Relaxed surfaces of CNb2Mg2 (P-3m1)

Miller indices refer to the conventional cell with roughly a = 3.1 Å, c = 10.0 Å. A slab's termination, or an adsorbate's site, needn't be the most stable one. Unless it was free, the lattice is the bulk crystal's, which may come from another functional.

A (0001) slab (2 C, 4 Mg and 4 Nb atoms), relaxed in r2SCAN:
10
Lattice="3.149 0 0 -1.5745 2.7271 0 0 0 32.1914" pbc="T T F"
Mg 0 1.818 7.418
Nb 1.574 0.909 9.875
C 0 0 11.081
Nb 0 1.818 12.292
Mg 1.574 0.909 14.77
Mg 0 1.818 17.421
Nb 1.574 0.909 19.899
C 0 0 21.11
Nb 0 1.818 22.316
Mg 1.574 0.909 24.774

A (01-12) slab (6 C, 12 Mg and 12 Nb atoms), relaxed in r2SCAN:
30
Lattice="3.149 0 0 0 11.4191 0 0 0 27.203" pbc="T T F"
Mg 1.574 2.757 7.455
C 1.574 10.159 7.508
Nb 0 8.722 7.599
Mg 1.574 6.064 7.672
Nb 0 0.152 7.892
Mg 0 4.114 9.791
Nb 1.574 9.892 9.808
C 0 0.006 10.041
Mg 0 7.273 10.202
Nb 1.574 1.504 10.256
Mg 1.574 5.407 12.215
Nb 0 11.224 12.189
C 1.574 1.304 12.41
Nb 0 2.801 12.629
Mg 1.574 8.612 12.588
Nb 1.574 1.106 14.574
Mg 0 6.715 14.615
C 0 2.604 14.793
Nb 1.574 4.103 15.014
Mg 0 9.919 14.988
Nb 0 2.404 16.947
Mg 1.574 8.054 17.001
C 1.574 3.902 17.162
Nb 0 5.435 17.395
Mg 1.574 11.212 17.412
Nb 1.574 3.756 19.311
Mg 0 9.262 19.531
Nb 1.574 6.605 19.604
Mg 0 1.15 19.748
C 0 5.168 19.695

A (01-11) slab (6 C, 12 Mg and 12 Nb atoms), relaxed in r2SCAN:
30
Lattice="3.149 0 0 -1.5745 10.3964 0 0 0 29.5111" pbc="T T F"
Mg 1.575 6.493 7.405
Nb 0.001 9.063 7.838
C 0.001 0.082 8.074
Nb 1.575 1.364 8.786
Mg 0.001 4.04 8.925
Mg 0.001 7.032 10.073
Nb 1.575 9.672 10.243
C 1.575 0.72 10.833
Nb 0 2.126 11.385
Mg 1.575 4.748 11.593
Mg 1.574 7.796 12.675
Nb 1.575 0.028 12.876
C 0 1.433 13.443
Nb 1.575 2.841 14.007
Mg 0 5.472 14.217
Mg 0 8.501 15.294
Nb 0 0.736 15.504
C 1.574 2.143 16.069
Nb 0 3.548 16.635
Mg 1.575 6.177 16.836
Mg 1.574 9.226 17.918
Nb 1.574 1.45 18.126
C -0.001 2.857 18.678
Nb 1.574 4.301 19.268
Mg -0.001 6.941 19.439
Mg -0.001 9.933 20.586
Nb -0.001 2.213 20.725
C 1.574 3.494 21.437
Nb -0.001 4.91 21.673
Mg 1.574 7.48 22.106

A (10-11) slab (6 C, 12 Mg and 12 Nb atoms), relaxed in r2SCAN:
30
Lattice="3.149 0 0 1.5745 10.3964 0 0 0 30.3259" pbc="T T F"
Nb 3.149 7.972 7.689
Mg 3.149 5.064 8.531
C 1.575 9.08 8.531
Mg 1.574 2.385 8.739
Nb 3.149 9.855 9.781
Nb 1.575 7.291 9.99
Mg 1.574 4.444 11.187
C 3.149 8.26 11.238
Mg 3.149 1.641 11.318
Nb 1.575 9.178 12.429
Nb 3.149 6.617 12.66
Mg 3.149 3.726 13.779
C 1.575 7.543 13.85
Mg 1.575 0.939 13.937
Nb 3.149 8.466 15.057
Nb 1.574 5.888 15.269
Mg 1.574 3.019 16.389
Mg 3.149 0.233 16.546
C 3.149 6.812 16.476
Nb 1.574 7.737 17.666
Nb 3.149 5.177 17.897
Mg 3.149 2.318 19.008
C 1.574 6.094 19.088
Mg 3.149 9.911 19.139
Nb 3.149 7.064 20.336
Nb 1.574 4.5 20.545
Mg 1.575 1.573 21.587
C 3.149 5.275 21.795
Mg 1.575 9.291 21.795
Nb 1.574 6.383 22.637

A (02-23) slab (9 C, 18 Mg and 18 Nb atoms), relaxed in r2SCAN:
45
Lattice="3.149 0 0 -1.5745 21.6684 0 0 0 25.6524" pbc="T T F"
Mg 1.574 6.335 7.509
Nb 0 8.94 7.629
C 1.574 10.376 7.68
Mg 1.574 14.362 8.06
Nb -0.001 11.736 8.211
Mg 1.574 17.637 8.649
C -0.001 0.059 8.931
Nb -0.001 20.288 8.871
Mg -0.001 4.09 9.29
Nb 1.574 1.419 9.478
Nb 1.574 9.848 9.942
Mg 0 7.204 10.091
C -0.001 11.356 10.326
Mg -0.001 15.461 10.522
Nb 1.574 12.816 10.719
Nb 1.574 21.197 11.181
Mg 0 18.558 11.303
C 1.574 1.035 11.582
Mg 1.574 5.118 11.841
Nb 0 2.498 11.971
Nb 0 10.909 12.44
Mg 1.575 8.289 12.592
C 1.574 12.379 12.826
Mg 1.574 16.468 13.06
Nb 0 13.848 13.213
Nb 1.575 0.591 13.681
Mg 1.575 19.639 13.812
C 0 2.054 14.07
Mg 0 6.199 14.349
Nb 1.575 3.56 14.471
Nb 1.575 11.942 14.933
Mg 0.001 9.297 15.131
C 0.001 13.401 15.326
Mg 0 17.553 15.562
Nb 1.575 14.91 15.71
Nb 0.001 1.67 16.174
Mg 0.001 20.668 16.362
C 1.575 3.03 16.721
Nb 0.001 4.469 16.782
Mg 1.575 7.12 17.003
Nb 0.001 13.022 17.442
Mg 1.575 10.396 17.593
C 1.575 14.381 17.973
Nb 0 15.817 18.023
Mg 1.575 18.422 18.144

A (01-13) slab (6 C, 12 Mg and 12 Nb atoms), relaxed in r2SCAN:
30
Lattice="3.149 0 0 -1.5745 12.9453 0 0 0 27.1927" pbc="T T F"
Mg -0.001 3.902 7.452
C 3.148 0.002 8.216
Nb 1.574 1.458 8.316
Nb -0.001 11.556 8.58
Mg 1.574 8.973 9.122
Mg 1.573 5.731 9.496
Nb 0 3.248 10.387
Nb -0.001 0.188 10.524
C 1.574 1.736 10.455
Mg 0 10.629 11.399
Mg -0.001 7.446 11.555
C 0 3.458 12.534
Nb 1.575 4.976 12.49
Nb 1.573 1.945 12.607
Mg 1.575 12.405 13.49
Mg 1.574 9.157 13.703
Nb 0.001 6.672 14.586
Nb -0.001 3.642 14.702
C 1.575 5.159 14.659
Mg 1.576 1.172 15.638
Mg 0 10.933 15.794
C 0.001 6.881 16.738
Nb 1.576 8.429 16.668
Nb 1.575 5.369 16.806
Mg 0.001 2.886 17.697
Mg 1.575 12.589 18.071
Nb 0.001 10.007 18.613
Nb 0.001 7.159 18.877
C 1.575 8.615 18.977
Mg 1.576 4.715 19.74

A (13-42) slab (14 C, 28 Mg and 28 Nb atoms), relaxed in r2SCAN:
70
Lattice="11.4191 0 0 -5.2102 10.0877 0 0 0 25.3969" pbc="T T F"
Mg 6.479 1.367 7.479
Nb 9.585 1.013 7.78
C 0.055 0.209 7.886
Mg 5.259 4.15 8.172
Nb -3.471 9.162 8.233
Mg -0.284 8.782 8.336
C -1.188 2.862 8.492
Nb 8.232 3.648 8.532
Mg 3.913 6.935 8.889
Mg 3.664 1.409 8.965
Nb 0.641 1.876 9.024
Nb 6.999 6.527 9.073
C -2.573 5.522 9.296
Mg 2.501 9.626 9.628
Mg 2.401 4.244 9.723
Nb -0.716 4.562 9.701
Nb 5.575 9.308 9.727
C -3.912 8.294 10.107
Nb -1.99 7.29 10.364
Nb 9.477 1.956 10.481
Mg 6.396 2.3 10.475
Mg 1.065 6.947 10.502
C 0.004 0.988 10.863
Mg 5.147 5.111 11.134
Nb -3.291 10.08 11.136
Nb 8.156 4.678 11.29
Mg -0.245 9.713 11.298
C -1.292 3.762 11.597
Nb 0.643 2.794 11.929
Mg 3.841 7.858 11.884
Mg 3.666 2.403 11.962
Nb 6.901 7.489 11.978
C -2.594 6.52 12.322
Mg 7.755 0.527 12.649
Nb 10.789 0.159 12.735
Mg 2.362 5.19 12.748
Nb -0.673 5.558 12.662
C -3.919 9.284 13.075
Mg 6.451 3.313 13.435
Nb -1.995 8.316 13.419
Nb 9.474 2.923 13.468
Mg 1.065 7.946 13.513
C -0.01 1.954 13.8
Nb 1.961 1.038 14.107
Mg 5.151 6.091 14.099
Mg 4.969 0.606 14.263
Nb 8.198 5.724 14.261
C -1.306 4.728 14.534
Mg 3.721 3.417 14.922
Nb 0.64 3.761 14.916
Mg 3.841 8.858 14.895
Nb 6.896 8.514 15.033
C -2.601 7.51 15.29
Nb -0.587 1.155 15.696
Mg 7.715 1.472 15.674
Nb -0.669 6.497 15.67
Mg 2.405 6.178 15.769
C 1.27 0.195 16.101
Nb -2.093 9.277 16.324
Nb -1.943 3.84 16.373
Mg 6.452 4.308 16.432
Mg 0.993 8.87 16.508
Nb 1.884 2.068 16.865
C -0.115 2.855 16.905
Mg 5.19 7.022 17.061
Mg 4.858 1.567 17.225
Nb -3.042 6.643 17.164
C -1.358 5.508 17.511
Nb 0.531 4.704 17.617
Mg 3.637 4.35 17.918

A (12-31) slab (10 C, 20 Mg and 20 Nb atoms), relaxed in r2SCAN:
50
Lattice="8.3314 0 0 -2.9755 10.0851 0 0 0 24.621" pbc="T T F"
Mg 1.83 6.378 7.487
C 8.204 0.137 7.757
Nb 3.647 8.89 7.759
Nb 1.688 1.071 7.994
Mg 3.529 3.728 8.055
Mg -1.183 6.512 8.422
Nb 0.653 9.045 8.573
C 5.369 0.18 8.668
Mg 0.595 3.831 8.94
Nb 7.092 1.371 9.048
Mg 4.195 6.497 9.469
Nb -2.402 9.064 9.491
C 2.394 0.188 9.779
Nb 4.182 1.423 9.933
Mg 5.942 3.98 10.041
Mg 1.192 6.651 10.476
Nb 2.99 9.134 10.553
C 7.736 0.31 10.799
Nb 1.193 1.526 10.968
Mg 2.946 4.061 11.095
Mg -1.768 6.766 11.513
Nb 0.013 9.283 11.565
C 4.767 0.438 11.802
Nb 6.548 1.669 12.039
Mg -0.02 4.151 12.053
Mg 3.59 6.882 12.568
Nb 5.354 9.364 12.582
C 1.779 0.51 12.819
Nb 3.557 1.751 13.056
Mg 5.339 4.267 13.108
Mg 0.625 6.972 13.526
Nb 2.377 9.507 13.653
C 7.142 0.638 13.822
Nb 0.58 1.9 14.068
Mg 2.379 4.382 14.145
Mg 5.96 7.054 14.58
Nb -0.611 9.61 14.688
C 4.152 0.76 14.842
Nb 5.972 1.969 15.13
Mg -0.625 4.537 15.152
Nb 4.81 9.662 15.573
Mg 2.975 7.203 15.681
C 1.178 0.769 15.953
Nb 2.917 1.988 16.048
Mg 4.753 4.522 16.199
Mg 0.042 7.305 16.566
Nb 1.882 9.963 16.627
C 6.673 0.811 16.864
Nb -0.076 2.143 16.862
Mg 1.74 4.655 17.134

A (12-33) slab (11 C, 22 Mg and 22 Nb atoms), relaxed in r2SCAN:
55
Lattice="8.3314 0 0 -0.5951 10.498 0 0 0 25.4903" pbc="T T F"
Mg 0.482 3.965 7.498
C 5.212 0.429 7.86
Nb 7.019 1.39 7.908
Nb 3.028 9.637 8.118
Mg 1.134 7.116 8.24
Mg 5.946 4.251 8.307
C 2.388 0.672 8.741
Nb 4.117 1.905 8.891
Nb 0.068 9.943 8.906
Mg 6.513 7.409 9.135
Mg 2.936 4.681 9.313
Nb 1.206 2.134 9.749
C 7.742 0.878 9.826
Nb 5.315 10.135 9.8
Mg 3.583 7.609 10.234
Mg -0.052 4.975 10.355
Nb 6.553 2.42 10.748
C 4.763 1.2 10.827
Nb 2.393 10.429 10.817
Mg 0.59 7.99 11.219
Mg 5.344 5.225 11.283
Nb 0.007 0.274 11.782
C 1.787 1.543 11.76
Nb 3.576 2.785 11.753
Mg 5.969 8.269 12.171
Mg 2.372 5.558 12.287
C 7.141 1.822 12.745
Nb 0.596 3.098 12.701
Nb 5.355 0.545 12.789
Mg 2.984 8.583 13.203
Mg 7.719 5.872 13.319
Nb 2.375 0.858 13.738
C 4.164 2.1 13.73
Nb 5.944 3.37 13.708
Mg 0.012 8.916 14.207
Mg 4.766 6.151 14.271
Nb 7.729 1.223 14.742
C 1.188 2.444 14.663
Nb 2.963 3.712 14.673
Mg 5.408 9.166 15.135
Mg 1.773 6.532 15.257
Nb 4.745 1.51 15.742
C 6.541 2.765 15.664
Nb 0.041 4.007 15.69
Mg 2.42 9.461 16.177
Mg 7.175 6.732 16.355
Nb 1.833 1.738 16.599
Nb 5.288 4.199 16.584
C 3.563 2.971 16.749
Mg 7.741 9.89 17.183
Mg 4.221 7.025 17.25
Nb 2.328 4.504 17.373
Nb 7.264 2.253 17.582
C 0.739 3.215 17.63
Mg 4.873 10.176 17.993

A (13-43) slab (14 C, 28 Mg and 28 Nb atoms), relaxed in r2SCAN:
70
Lattice="10.5149 0 0 -2.3576 11.1063 0 0 0 24.8212" pbc="T T F"
Mg 6.079 2.651 7.537
Nb 9.005 1.473 7.638
C 0.096 0.198 7.654
Mg 1.989 8.54 7.871
Nb -0.927 9.766 7.92
Mg 5.683 5.672 8.198
C -0.352 3.088 8.251
Nb 8.434 4.37 8.411
Mg 3.958 0.4 8.451
Nb 1.191 1.658 8.695
Mg 5.167 8.717 8.848
Nb 8.06 7.49 8.918
C -0.936 6.026 9.056
Mg 3.539 3.501 9.224
Nb 0.632 4.619 9.365
Mg 6.947 0.541 9.633
Nb 7.469 10.554 9.575
C -1.421 9.069 9.856
Mg 3.058 6.476 9.957
Nb 0.173 7.585 10.035
Nb 9.346 2.444 10.311
Mg 6.469 3.598 10.533
C 0.472 0.998 10.603
Mg 2.58 9.494 10.77
Nb -0.287 10.639 10.782
Nb 8.844 5.427 11.124
Mg 6.049 6.641 11.113
C 0.012 4.024 11.319
Mg 4.449 1.388 11.387
Nb 1.642 2.582 11.564
Nb 8.432 8.477 11.789
Mg 5.58 9.639 11.867
C -0.457 7.041 12.042
Mg 3.983 4.461 12.205
Nb 1.163 5.609 12.278
Nb 10.295 0.395 12.543
Mg 7.475 1.542 12.616
C -0.957 10.069 12.779
Mg 3.52 7.47 12.954
Nb 0.668 8.633 13.032
Nb -0.699 3.422 13.258
Mg 7.009 4.615 13.434
C 0.931 1.979 13.502
Nb 2.613 0.576 13.697
Mg 3.051 10.469 13.708
Nb -1.128 6.471 14.039
Mg 6.52 7.616 14.051
C 0.471 5.005 14.218
Mg 4.989 2.405 14.288
Nb 2.112 3.559 14.51
Nb -1.587 9.525 14.787
Mg 6.042 10.634 14.864
C 0.007 8.041 14.965
Mg 4.511 5.463 15.189
Nb 1.631 6.556 15.246
Nb 0.311 1.384 15.456
Mg 7.919 2.503 15.597
C -0.478 11.084 15.765
Nb 1.041 9.62 15.903
Mg 3.933 8.393 15.973
Nb -0.248 4.346 16.126
Nb 3.024 1.634 16.41
Mg 7.5 5.603 16.37
Mg 5.774 0.331 16.623
C 1.295 2.916 16.57
Nb -0.487 7.344 16.901
Mg 7.111 8.57 16.95
Nb 2.453 4.53 17.183
C 0.847 5.806 17.167
Mg 5.379 3.353 17.284

A (12-32) slab (11 C, 22 Mg and 22 Nb atoms), relaxed in r2SCAN:
55
Lattice="8.3314 0 0 2.3804 10.2419 0 0 0 25.0634" pbc="T T F"
C 8.199 0.141 7.54
Mg 3.539 3.66 7.5
Mg 7.129 6.539 7.598
Nb 1.684 1.078 7.672
Nb 8.988 9.073 7.657
Mg 8.933 3.936 8.328
C 5.371 0.287 8.434
Mg 4.116 6.767 8.5
Nb 6.02 9.293 8.462
Nb 7.096 1.514 8.696
Mg 5.919 4.215 9.412
Nb 2.938 9.408 9.393
C 2.391 0.382 9.542
Nb 4.182 1.629 9.583
Mg 9.55 6.827 9.554
Nb 8.353 9.583 10.42
Mg 2.95 4.386 10.467
C 7.733 0.623 10.555
Nb 1.197 1.839 10.595
Mg 6.541 7.115 10.614
Mg 8.32 4.563 11.387
Nb 5.36 9.829 11.425
C 4.766 0.849 11.521
Nb 6.543 2.099 11.646
Mg 3.585 7.322 11.586
Nb 2.378 10.017 12.444
C 1.785 1.037 12.532
Mg 5.339 4.81 12.467
Nb 3.573 2.3 12.619
Mg 8.943 7.507 12.596
Nb 7.739 10.217 13.418
C 7.136 1.226 13.542
Mg 2.366 4.995 13.477
Nb 0.591 2.488 13.639
Mg 5.962 7.754 13.677
Mg 7.741 5.201 14.449
Nb 2.374 0.235 14.469
C 4.169 1.452 14.509
Nb 5.929 2.734 14.643
Mg 3.001 7.931 14.597
Nb 7.72 0.445 15.481
C 1.18 1.692 15.521
Mg 4.732 5.49 15.51
Nb 3.013 2.909 15.67
Mg 8.363 8.102 15.651
Nb 4.806 0.561 16.368
C 6.531 1.787 16.629
Nb 8.262 3.024 16.602
Mg 1.835 5.55 16.563
Mg 5.349 8.38 16.735
Nb 1.887 0.996 17.391
Nb 5.294 3.243 17.407
C 3.703 1.934 17.523
Mg 7.153 5.778 17.465
Mg 2.412 8.657 17.563

A (11-23) slab (8 C, 16 Mg and 16 Nb atoms), relaxed in r2SCAN:
40
Lattice="5.4542 0 0 2.7271 11.0886 0 0 0 25.7803" pbc="T T F"
Nb 6.429 7.458 7.568
Mg 1.851 4.48 7.812
C 2.732 8.344 7.976
Mg 1.006 1.37 8.111
Nb 4.43 9.401 8.451
Nb 3.649 6.649 8.888
Mg 4.571 3.729 9.078
Mg 3.678 0.655 9.365
C 5.42 7.779 9.399
Nb 7.248 8.866 9.866
Nb 6.333 6.012 10.243
Mg 1.846 3.086 10.604
C 2.712 7.098 10.774
Mg 3.66 11.076 10.895
Nb 4.547 8.167 11.299
Nb 3.64 5.311 11.648
Mg 4.563 2.383 11.972
C 5.454 6.401 12.199
Mg 6.361 10.426 12.345
Nb 7.276 7.488 12.713
Nb 6.36 4.629 13.067
Mg 1.82 1.691 13.435
C 2.727 5.716 13.581
Mg 3.618 9.734 13.808
Nb 4.541 6.806 14.132
Nb 3.634 3.95 14.481
Mg 4.521 1.041 14.885
C 5.469 5.019 15.007
Mg 6.335 9.031 15.176
Nb 1.848 6.105 15.537
Nb 0.933 3.251 15.914
Mg 1.776 0.373 16.415
C 2.761 4.338 16.382
Mg 3.611 8.388 16.702
Nb 4.533 5.468 16.892
Nb 3.752 2.716 17.33
Mg 7.175 10.747 17.669
C 5.449 3.773 17.804
Mg 6.33 7.637 17.968
Nb 1.753 4.659 18.212
